Relaxed structures: amorphous Ho0.6Si0.4O1.7 on 4H-SiC

The learned potential PET-MAD made the insulator by melting and quenching. DFT then relaxed each cell, the stacks only partly.

A periodic stack with two interfaces, and hydrogen caps where the channel is cut (C120H24Ho22O75Si135), relaxed in r2SCAN:
376
Lattice="9.2284 5.328 0 -9.2284 5.328 0 0 0 46.3704" pbc="T T T"
Si -0.012 0.014 0.009
Si 4.597 7.949 0.044
Si 4.607 2.698 0.066
Si 3.066 5.343 0.082
Si 6.173 5.358 0.19
C -0.007 1.792 0.622
C -7.69 4.447 0.583
C -4.61 4.423 0.612
C 1.536 4.44 0.601
C -1.535 4.461 0.556
C -6.151 7.097 0.553
C -3.095 7.1 0.585
C -0.003 7.126 0.59
C 3.03 7.106 0.622
C -3.075 1.792 0.692
C 4.605 4.457 0.686
C -1.534 9.768 0.663
Si -3.072 1.785 2.546
Si -0.002 1.78 2.504
Si -4.612 4.437 2.502
Si -1.537 4.445 2.476
Si 1.533 4.441 2.505
Si -6.152 7.096 2.493
Si -3.079 7.097 2.503
Si 0.003 7.11 2.482
Si 3.059 7.106 2.513
Si -1.529 9.765 2.535
Si 1.539 9.764 2.485
Si 4.608 4.441 2.564
C -1.538 0.888 3.142
C 1.538 0.888 3.142
C -6.152 3.552 3.142
C -3.076 3.552 3.142
C 0 3.552 3.142
C 3.076 3.552 3.142
C 6.152 3.552 3.142
C -4.614 6.216 3.142
C -1.538 6.216 3.142
C 1.538 6.216 3.142
C 4.614 6.216 3.142
C 0 8.88 3.142
Si -1.538 0.888 5.036
Si 1.538 0.888 5.036
Si -6.152 3.552 5.036
Si -3.076 3.552 5.036
Si 0 3.552 5.036
Si 3.076 3.552 5.036
Si 6.152 3.552 5.036
Si -4.614 6.216 5.036
Si -1.538 6.216 5.036
Si 1.538 6.216 5.036
Si 4.614 6.216 5.036
Si 0 8.88 5.036
C -3.076 1.776 5.666
C 0 1.776 5.666
C 3.076 1.776 5.666
C -7.69 4.44 5.666
C -4.614 4.44 5.666
C -1.538 4.44 5.666
C 1.538 4.44 5.666
C 4.614 4.44 5.666
C 7.69 4.44 5.666
C -3.076 7.104 5.666
C 0 7.104 5.666
C 3.076 7.104 5.666
Si -3.076 1.776 7.554
Si 0 1.776 7.554
Si 3.076 1.776 7.554
Si -7.69 4.44 7.554
Si -4.614 4.44 7.554
Si -1.538 4.44 7.554
Si 1.538 4.44 7.554
Si 4.614 4.44 7.554
Si 7.69 4.44 7.554
Si -3.076 7.104 7.554
Si 0 7.104 7.554
Si 3.076 7.104 7.554
C 0 0 8.178
C -4.614 2.664 8.178
C -1.538 2.664 8.178
C 1.538 2.664 8.178
C 4.614 2.664 8.178
C -6.152 5.328 8.178
C -3.076 5.328 8.178
C 0 5.328 8.178
C 3.076 5.328 8.178
C 6.152 5.328 8.178
C -1.538 7.992 8.178
C 1.538 7.992 8.178
Si 0 0 10.071
Si -4.614 2.664 10.071
Si -1.538 2.664 10.071
Si 1.538 2.664 10.071
Si 4.614 2.664 10.071
Si -6.152 5.328 10.071
Si -3.076 5.328 10.071
Si 0 5.328 10.071
Si 3.076 5.328 10.071
Si 6.152 5.328 10.071
Si -1.538 7.992 10.071
Si 1.538 7.992 10.071
C -3.076 1.776 10.702
C 0 1.776 10.702
C 3.076 1.776 10.702
C -7.69 4.44 10.702
C -4.614 4.44 10.702
C -1.538 4.44 10.702
C 1.538 4.44 10.702
C 4.614 4.44 10.702
C 7.69 4.44 10.702
C -3.076 7.104 10.702
C 0 7.104 10.702
C 3.076 7.104 10.702
H -3.076 1.776 11.772
H 0 1.776 11.772
H 3.076 1.776 11.772
H -7.69 4.44 11.772
H -4.614 4.44 11.772
H -1.538 4.44 11.772
H 1.538 4.44 11.772
H 4.614 4.44 11.772
H 7.69 4.44 11.772
H -3.076 7.104 11.772
H 0 7.104 11.772
H 3.076 7.104 11.772
H -3.076 1.776 15.632
H 0 1.776 15.632
H 3.076 1.776 15.632
H -7.69 4.44 15.632
H -4.614 4.44 15.632
H -1.538 4.44 15.632
H 1.538 4.44 15.632
H 4.614 4.44 15.632
H 7.69 4.44 15.632
H -3.076 7.104 15.632
H 0 7.104 15.632
H 3.076 7.104 15.632
C -3.076 1.776 16.702
C 0 1.776 16.702
C 3.076 1.776 16.702
C -7.69 4.44 16.702
C -4.614 4.44 16.702
C -1.538 4.44 16.702
C 1.538 4.44 16.702
C 4.614 4.44 16.702
C 7.69 4.44 16.702
C -3.076 7.104 16.702
C 0 7.104 16.702
C 3.076 7.104 16.702
Si 0 0 17.333
Si -4.614 2.664 17.333
Si -1.538 2.664 17.333
Si 1.538 2.664 17.333
Si 4.614 2.664 17.333
Si -6.152 5.328 17.333
Si -3.076 5.328 17.333
Si 0 5.328 17.333
Si 3.076 5.328 17.333
Si 6.152 5.328 17.333
Si -1.538 7.992 17.333
Si 1.538 7.992 17.333
C 0 0 19.227
C -4.614 2.664 19.227
C -1.538 2.664 19.227
C 1.538 2.664 19.227
C 4.614 2.664 19.227
C -6.152 5.328 19.227
C -3.076 5.328 19.227
C 0 5.328 19.227
C 3.076 5.328 19.227
C 6.152 5.328 19.227
C -1.538 7.992 19.227
C 1.538 7.992 19.227
Si -3.076 1.776 19.85
Si 0 1.776 19.85
Si 3.076 1.776 19.85
Si -7.69 4.44 19.85
Si -4.614 4.44 19.85
Si -1.538 4.44 19.85
Si 1.538 4.44 19.85
Si 4.614 4.44 19.85
Si 7.69 4.44 19.85
Si -3.076 7.104 19.85
Si 0 7.104 19.85
Si 3.076 7.104 19.85
C -3.076 1.776 21.738
C 0 1.776 21.738
C 3.076 1.776 21.738
C -7.69 4.44 21.738
C -4.614 4.44 21.738
C -1.538 4.44 21.738
C 1.538 4.44 21.738
C 4.614 4.44 21.738
C 7.69 4.44 21.738
C -3.076 7.104 21.738
C 0 7.104 21.738
C 3.076 7.104 21.738
Si -1.538 0.888 22.369
Si 1.538 0.888 22.369
Si -6.152 3.552 22.369
Si -3.076 3.552 22.369
Si 0 3.552 22.369
Si 3.076 3.552 22.369
Si 6.152 3.552 22.369
Si -4.614 6.216 22.369
Si -1.538 6.216 22.369
Si 1.538 6.216 22.369
Si 4.614 6.216 22.369
Si 0 8.88 22.369
C -1.538 0.888 24.262
C 1.538 0.888 24.262
C -6.152 3.552 24.262
C -3.076 3.552 24.262
C 0 3.552 24.262
C 3.076 3.552 24.262
C 6.152 3.552 24.262
C -4.614 6.216 24.262
C -1.538 6.216 24.262
C 1.538 6.216 24.262
C 4.614 6.216 24.262
C 0 8.88 24.262
Si 4.621 4.432 24.841
Si -3.07 1.788 24.881
Si 0.002 1.765 24.921
Si -4.61 4.449 24.918
Si -1.541 4.435 24.924
Si 1.532 4.432 24.863
Si -6.148 7.088 24.934
Si -3.088 7.102 24.919
Si -0.013 7.101 24.897
Si 3.085 7.114 24.852
Si -1.528 9.77 24.898
Si 1.541 9.763 24.908
C -3.075 1.795 26.741
C 4.627 4.431 26.742
C 0.01 1.745 26.821
C -1.53 4.413 26.822
C 1.544 4.421 26.801
C -4.603 4.461 26.811
C -3.106 7.119 26.813
C -0.024 7.078 26.767
C 3.107 7.115 26.77
C 1.562 9.722 26.787
C -1.528 9.768 26.786
C -6.148 7.077 26.855
Si 3.091 5.333 27.026
Si 6.162 5.367 27.322
Si -4.57 2.701 27.424
Si 1.517 7.928 27.395
Si -1.554 7.987 27.401
Si 0.045 10.592 27.446
Si -1.543 2.622 27.466
Si 1.543 2.625 27.454
Si 4.582 2.686 27.504
Si -6.159 5.279 27.513
Si -3.05 5.343 27.463
Si -0.004 5.314 27.46
O 6.05 5.423 28.929
O -4.502 2.801 29.049
O 1.563 7.705 28.975
O -1.634 7.999 29.032
O -1.598 2.405 29.091
O 1.516 2.659 29.081
O 4.483 3.001 29.127
O 0.049 5.268 29.066
O -2.984 5.416 29.095
O 0.205 10.472 29.08
O -6.18 5.143 29.167
Ho -0.074 1.533 30.349
Ho 6.277 3.852 30.337
Ho -1.159 6.301 30.448
Ho -4.475 4.647 30.503
Ho 5.822 6.967 30.527
Ho 1.571 9.046 30.525
Ho 2.763 3.67 30.655
O 4.521 5.241 31.311
O -3.157 7.155 31.329
O -2.829 3.577 31.409
O 7.462 5.555 31.394
O -0.275 8.147 31.456
O 3.43 8.314 31.558
O 1.119 2.673 31.68
O 1.86 5.215 31.988
O 3.654 2.376 32.325
O -8.197 5.341 32.258
O -0.812 5.232 32.502
Si -4.099 7.098 32.632
Ho 3.496 6.48 32.853
Ho -0.687 9.628 32.865
O -4.282 5.528 32.984
Si 0.687 5.128 33.095
Ho 1.811 1.714 33.339
Ho -2.602 4.217 33.355
O -3.545 2.125 33.719
O -3.38 8.014 33.799
O 0.699 3.684 33.991
O 1.09 6.318 34.114
O 7.49 5.595 34.688
O 3.843 5.576 34.832
Si -2.654 1.62 34.949
O -1.57 2.878 35.114
O -0.13 8.938 35.097
O -1.975 6.344 35.232
Si -3.065 7.516 35.328
Si 0.063 3.208 35.462
O 0.792 1.782 35.686
Ho 0.034 6.555 35.932
Si -1.202 9.842 35.858
O -4.429 6.994 36.016
O -2.509 8.865 36.14
Si 4.074 6.182 36.271
O 5.718 6.68 36.327
O 0.14 4.448 36.435
O 3.055 7.492 36.452
O 8.294 5.271 37.258
O 2.77 2.158 37.605
O 4.025 5.302 37.622
Si -4.911 7.125 37.589
Si 2.395 8.06 37.829
Ho 1.193 0.873 37.874
O -7.026 4.344 37.888
O 0.879 7.378 37.884
O -3.953 8.282 38.23
Ho 6.201 4.873 38.306
O -4.524 5.834 38.532
O -1.322 6.405 38.847
O 3.229 7.674 39.135
Si 0.185 6.674 39.287
Ho 3.101 5.027 39.693
O 1.052 5.406 39.652
Ho -3.103 7.081 39.817
O -1.886 9.124 39.826
Ho -5.704 4.386 39.953
O 5.292 5.696 40.141
O -6.985 6.149 40.142
O 3.747 3.067 40.485
O 0.342 7.83 40.474
Si -5.939 7.005 41.109
Si -0.966 8.653 41.077
O -4.534 6.077 41.333
Si 4.9 6.102 41.657
O 3.294 6.195 41.696
O -1.903 7.449 41.723
O -6.175 3.932 42.032
O -0.522 9.764 42.129
O 5.772 7.317 42.264
O 1.491 4.159 42.486
O 0.239 1.704 42.609
O 2.705 1.766 42.629
O 5.185 4.738 42.667
Si 1.392 2.71 43.108
Ho -7.773 4.876 43.226
Ho 1.606 6.152 43.258
Ho -1.598 0.974 43.366
Ho -4.492 3.86 43.387
Ho -3.026 7.157 43.504
Si 4.73 4.634 44.217
O -3.215 5.336 44.632
O 1.54 8.042 44.587
O -1.667 2.566 44.731
O 1.542 2.662 44.724
O 4.691 3.043 44.701
O -6.068 5.136 44.662
O 3.299 5.277 44.708
O 0.192 5.447 44.685
O -1.655 8.022 44.731
O 9.128 5.338 44.761
O 4.545 7.787 44.819
O 6.045 5.322 44.889
Si 1.512 8.018 46.24
Si -1.555 2.669 46.331
Si 1.516 2.665 46.347
Si -6.136 5.285 46.294
Si -3.092 5.305 46.313
Si 0.012 5.363 46.279
Si -1.537 8.006 46.347

A periodic stack with two interfaces, and hydrogen caps where the channel is cut (C120H24Ho22O75Si135), relaxed in r2SCAN:
376
Lattice="9.2284 5.328 0 -9.2284 5.328 0 0 0 45.2773" pbc="T T T"
Si -1.552 2.689 0.035
Si -0.015 5.314 0.037
Si 1.548 2.659 0.118
Si 0.004 10.646 0.402
C 4.639 4.458 0.539
C -3.09 1.787 0.562
C -4.636 4.423 0.567
C 1.543 4.44 0.633
C -7.673 4.451 0.64
C -6.154 7.094 0.63
C -3.102 7.095 0.637
C -0.038 7.088 0.632
C 3.034 7.116 0.551
C -1.54 9.743 0.616
C -0.018 1.779 0.676
C -1.538 4.431 0.661
Si -4.618 4.436 2.469
Si -1.544 4.44 2.521
Si 1.548 4.446 2.513
Si 4.62 4.448 2.459
Si -6.141 7.1 2.51
Si -3.081 7.099 2.5
Si -0.009 7.094 2.507
Si 3.069 7.103 2.464
Si 6.139 7.11 2.477
Si -1.547 9.757 2.544
Si -0.005 1.782 2.581
Si -7.675 4.438 2.551
C -1.538 0.888 3.142
C 1.538 0.888 3.142
C -6.152 3.552 3.142
C -3.076 3.552 3.142
C 0 3.552 3.142
C 3.076 3.552 3.142
C 6.152 3.552 3.142
C -4.614 6.216 3.142
C -1.538 6.216 3.142
C 1.538 6.216 3.142
C 4.614 6.216 3.142
C 0 8.88 3.142
Si -1.538 0.888 5.036
Si 1.538 0.888 5.036
Si -6.152 3.552 5.036
Si -3.076 3.552 5.036
Si 0 3.552 5.036
Si 3.076 3.552 5.036
Si 6.152 3.552 5.036
Si -4.614 6.216 5.036
Si -1.538 6.216 5.036
Si 1.538 6.216 5.036
Si 4.614 6.216 5.036
Si 0 8.88 5.036
C -3.076 1.776 5.666
C 0 1.776 5.666
C 3.076 1.776 5.666
C -7.69 4.44 5.666
C -4.614 4.44 5.666
C -1.538 4.44 5.666
C 1.538 4.44 5.666
C 4.614 4.44 5.666
C 7.69 4.44 5.666
C -3.076 7.104 5.666
C 0 7.104 5.666
C 3.076 7.104 5.666
Si -3.076 1.776 7.554
Si 0 1.776 7.554
Si 3.076 1.776 7.554
Si -7.69 4.44 7.554
Si -4.614 4.44 7.554
Si -1.538 4.44 7.554
Si 1.538 4.44 7.554
Si 4.614 4.44 7.554
Si 7.69 4.44 7.554
Si -3.076 7.104 7.554
Si 0 7.104 7.554
Si 3.076 7.104 7.554
C 0 0 8.178
C -4.614 2.664 8.178
C -1.538 2.664 8.178
C 1.538 2.664 8.178
C 4.614 2.664 8.178
C -6.152 5.328 8.178
C -3.076 5.328 8.178
C 0 5.328 8.178
C 3.076 5.328 8.178
C 6.152 5.328 8.178
C -1.538 7.992 8.178
C 1.538 7.992 8.178
Si 0 0 10.071
Si -4.614 2.664 10.071
Si -1.538 2.664 10.071
Si 1.538 2.664 10.071
Si 4.614 2.664 10.071
Si -6.152 5.328 10.071
Si -3.076 5.328 10.071
Si 0 5.328 10.071
Si 3.076 5.328 10.071
Si 6.152 5.328 10.071
Si -1.538 7.992 10.071
Si 1.538 7.992 10.071
C -3.076 1.776 10.702
C 0 1.776 10.702
C 3.076 1.776 10.702
C -7.69 4.44 10.702
C -4.614 4.44 10.702
C -1.538 4.44 10.702
C 1.538 4.44 10.702
C 4.614 4.44 10.702
C 7.69 4.44 10.702
C -3.076 7.104 10.702
C 0 7.104 10.702
C 3.076 7.104 10.702
H -3.076 1.776 11.772
H 0 1.776 11.772
H 3.076 1.776 11.772
H -7.69 4.44 11.772
H -4.614 4.44 11.772
H -1.538 4.44 11.772
H 1.538 4.44 11.772
H 4.614 4.44 11.772
H 7.69 4.44 11.772
H -3.076 7.104 11.772
H 0 7.104 11.772
H 3.076 7.104 11.772
H -3.076 1.776 15.632
H 0 1.776 15.632
H 3.076 1.776 15.632
H -7.69 4.44 15.632
H -4.614 4.44 15.632
H -1.538 4.44 15.632
H 1.538 4.44 15.632
H 4.614 4.44 15.632
H 7.69 4.44 15.632
H -3.076 7.104 15.632
H 0 7.104 15.632
H 3.076 7.104 15.632
C -3.076 1.776 16.702
C 0 1.776 16.702
C 3.076 1.776 16.702
C -7.69 4.44 16.702
C -4.614 4.44 16.702
C -1.538 4.44 16.702
C 1.538 4.44 16.702
C 4.614 4.44 16.702
C 7.69 4.44 16.702
C -3.076 7.104 16.702
C 0 7.104 16.702
C 3.076 7.104 16.702
Si 0 0 17.333
Si -4.614 2.664 17.333
Si -1.538 2.664 17.333
Si 1.538 2.664 17.333
Si 4.614 2.664 17.333
Si -6.152 5.328 17.333
Si -3.076 5.328 17.333
Si 0 5.328 17.333
Si 3.076 5.328 17.333
Si 6.152 5.328 17.333
Si -1.538 7.992 17.333
Si 1.538 7.992 17.333
C 0 0 19.227
C -4.614 2.664 19.227
C -1.538 2.664 19.227
C 1.538 2.664 19.227
C 4.614 2.664 19.227
C -6.152 5.328 19.227
C -3.076 5.328 19.227
C 0 5.328 19.227
C 3.076 5.328 19.227
C 6.152 5.328 19.227
C -1.538 7.992 19.227
C 1.538 7.992 19.227
Si -3.076 1.776 19.85
Si 0 1.776 19.85
Si 3.076 1.776 19.85
Si -7.69 4.44 19.85
Si -4.614 4.44 19.85
Si -1.538 4.44 19.85
Si 1.538 4.44 19.85
Si 4.614 4.44 19.85
Si 7.69 4.44 19.85
Si -3.076 7.104 19.85
Si 0 7.104 19.85
Si 3.076 7.104 19.85
C -3.076 1.776 21.738
C 0 1.776 21.738
C 3.076 1.776 21.738
C -7.69 4.44 21.738
C -4.614 4.44 21.738
C -1.538 4.44 21.738
C 1.538 4.44 21.738
C 4.614 4.44 21.738
C 7.69 4.44 21.738
C -3.076 7.104 21.738
C 0 7.104 21.738
C 3.076 7.104 21.738
Si -1.538 0.888 22.369
Si 1.538 0.888 22.369
Si -6.152 3.552 22.369
Si -3.076 3.552 22.369
Si 0 3.552 22.369
Si 3.076 3.552 22.369
Si 6.152 3.552 22.369
Si -4.614 6.216 22.369
Si -1.538 6.216 22.369
Si 1.538 6.216 22.369
Si 4.614 6.216 22.369
Si 0 8.88 22.369
C -1.538 0.888 24.262
C 1.538 0.888 24.262
C -6.152 3.552 24.262
C -3.076 3.552 24.262
C 0 3.552 24.262
C 3.076 3.552 24.262
C 6.152 3.552 24.262
C -4.614 6.216 24.262
C -1.538 6.216 24.262
C 1.538 6.216 24.262
C 4.614 6.216 24.262
C 0 8.88 24.262
Si -3.064 1.771 24.918
Si -0.004 1.777 24.892
Si -7.68 4.439 24.891
Si -4.613 4.431 24.902
Si -1.544 4.433 24.901
Si 1.528 4.448 24.913
Si 4.618 4.451 24.875
Si -6.158 7.096 24.87
Si -3.064 7.101 24.879
Si 0.006 7.109 24.89
Si 3.078 7.104 24.895
Si -1.534 9.765 24.914
C -3.043 1.757 26.809
C 0.005 1.774 26.752
C -7.662 4.447 26.754
C -4.603 4.431 26.772
C -1.551 4.441 26.776
C 1.523 4.46 26.832
C 4.627 4.455 26.816
C -6.15 7.095 26.803
C -3.041 7.107 26.842
C 0.023 7.113 26.771
C 3.099 7.098 26.763
C -1.525 9.749 26.816
Si -4.604 7.993 27.096
Si -4.585 2.651 27.409
Si -1.508 2.669 27.442
Si 1.506 2.664 27.41
Si -9.197 5.328 27.39
Si -6.124 5.287 27.446
Si -0.056 5.352 27.389
Si 3.077 5.354 27.446
Si 1.583 8.009 27.379
Si -3.09 5.296 27.472
Si 6.198 5.324 27.499
Si -1.467 7.992 27.453
O -4.557 2.638 29.012
O 1.484 2.647 29.018
O -1.401 2.763 29.046
O -9.169 5.299 28.981
O 1.629 8.034 28.981
O 6.195 5.246 29.131
O -6.085 5.296 29.074
O -3.131 5.353 29.07
O 3.138 5.35 29.075
O -0.228 5.462 29.054
O -1.297 7.882 29.143
Si -0.835 6.594 30.165
Ho 1.614 4.403 30.356
Ho -4.421 4.318 30.482
Ho -7.578 6.12 30.489
Ho 7.905 4.639 30.629
Ho 4.683 6.324 30.615
Si 1.644 8.069 30.617
Si -1.346 2.702 30.698
O 0.686 6.726 30.912
O -0.526 1.332 31.058
O -2.901 2.853 31.145
O 0.844 9.369 31.131
O 2.761 2.583 31.156
O 3.147 7.909 31.152
O -0.392 3.905 31.316
O -1.863 6.657 31.377
O 6.29 5.576 31.855
O 3.244 4.936 31.954
O -5.765 5.374 31.993
Si 3.166 3.353 32.501
O -1.642 9.345 33.239
O 4.478 3.07 33.42
Si 6.963 5.527 33.359
O 1.834 3.328 33.468
Ho -0.3 4.587 33.487
Si -5.869 4.861 33.517
Ho -2.31 7.31 33.561
O -2.492 4.936 33.743
O -1.155 1.31 33.788
O -4.859 3.556 33.763
O -0.273 6.704 34.006
O -7.332 4.832 34.133
O 5.798 5.841 34.467
Si -3.736 4.441 34.639
O -4.846 5.749 34.642
Ho 0.92 1.471 34.725
Ho 3.936 4.865 34.702
O -0.277 3.37 35.213
Ho 1.132 7.56 35.389
O 2.155 5.734 35.511
Ho -2.04 1.91 35.931
O -2.643 7.17 35.905
O -3.374 3.799 36.047
O -0.352 0.41 36.237
O 2.179 2.368 36.299
O 4.513 3.995 36.565
Ho -4.976 7.056 36.569
Ho 0.927 4.192 36.807
O -0.068 6.474 36.902
O 1.406 9.18 37.023
Si -1.567 7.182 37.124
O 6.038 6.124 37.343
O -1.101 8.75 37.447
Si 0.012 9.989 37.387
O -1.284 3.042 37.702
Si 5.088 4.943 37.762
O -5.054 5.579 38.044
Ho -3.118 4.157 38.422
O -2.055 6.294 38.405
O 3.759 5.573 38.516
O -4.949 2.958 38.692
O 5.791 3.851 38.746
O -8.873 5.45 38.784
Ho -6.672 4.427 38.898
O 0.655 4.322 38.978
Si 3.607 6.968 39.334
O 2.036 7.429 39.447
Ho -0.394 2.373 39.485
Ho 0.064 6.299 39.456
O -2.291 2.94 40.272
Si 6.271 3.861 40.275
O -1.666 8.257 40.708
O 6.764 5.291 40.863
O 4.203 6.746 40.852
O 5.049 3.245 41.138
O -6.921 4.228 41.243
O -1.245 5.642 41.261
O -4.618 5.438 41.374
O 2.449 1.609 41.48
O 1.267 5.913 41.466
O 0.283 3.531 41.717
Ho -3.119 1.802 41.891
Si -6.13 5.515 41.912
O -0.214 0.973 42.098
Si 0.011 5.139 42.099
Ho -3.05 6.704 42.096
Ho 3.204 3.501 42.164
Ho 2.613 7.499 42.203
Ho -1.02 9.633 42.319
Si 0.082 2.344 42.813
O 4.538 7.847 43.505
O -6.263 5.319 43.576
O 3.02 5.303 43.554
O 6.553 5.416 43.562
O -4.711 7.883 43.616
O -1.688 8.006 43.624
O -1.313 2.666 43.659
O -2.967 5.296 43.682
O -0.025 5.26 43.694
O 1.206 8.223 43.665
O 1.401 2.577 43.753
Si 4.579 7.982 45.139
Si -6.142 5.34 45.193
Si 3.073 5.333 45.178
Si 6.2 5.351 45.153
Si -1.583 7.938 45.241
Si -4.618 7.979 45.229
Si 1.447 8.008 45.245
Si -3.077 5.315 45.253
